Computed properties of NaBaInGa2P4 (P-42m)

NaBaInGa2P4 was built from NaSrIn3P4 (P-43m; itself a randomly generated crystal) by replacing Sr by Ba, then replacing 66.7% of the In by Ga in an ordered pattern.

How was it computed?
PBE: plane-wave DFT (VASP), gave the structure
PET-MAD-S 1.6: machine-learned potential, relaxed for itself
LDA: plane-wave DFT (Quantum ESPRESSO), at the PBE geometry

Computing times, on virtual CPUs of a shared server
Method | k-points | One run
PBE (VASP) | 5×5×5 | 2.9 min on 1 CPU
PET-MAD-S 1.6 | n/a | under 1 s on 1 CPU
One run is the wall time to compute the 9-atom cell from scratch, at fixed geometry with those k-points, plus any analysis of its bands, orbitals and charges, which differs between methods.

A machine-learned potential finds that this structure, once disturbed, distorts and gains at least 39 meV per atom. The density of states is a broadened average over interpolated bands, and can be 20% or more from the value at the Fermi level itself. The orbitals' densities at the program's own Fermi level add up to more than the PBE density of states. Two such values in three are over 10% too low, and some by half. The formation energy's elemental references include orthorhombic P.

Where are the atoms?
The crystal is tetragonal (P-42m). Its primitive cell in extended XYZ format, in Å:
9
Lattice="-6.125 0 0 0 0 6.6073 0 6.125 0" pbc="T T T"
Na -3.063 3.063 3.304
P -1.568 4.557 1.904
P -4.557 1.568 1.904
P -4.557 4.557 4.704
P -1.568 1.568 4.704
Ba 0 0 0
In -3.063 3.063 0
Ga -3.063 0 3.304
Ga 0 3.063 3.304

What is known of its stability?
At 0 K, PET-MAD-S 1.6 finds it unstable against strain.

What does the calculation predict?
Method | Formation energy (eV/atom) | Volume per atom (Å³) | Density of states within 0.4 eV of E_F (states/eV per atom)
PBE | −0.175 | 27.54 | 0.12
PET-MAD-S 1.6 | −0.285 | 26.70 | n/a
LDA | n/a | n/a | 0.16

It has no band gap in PBE.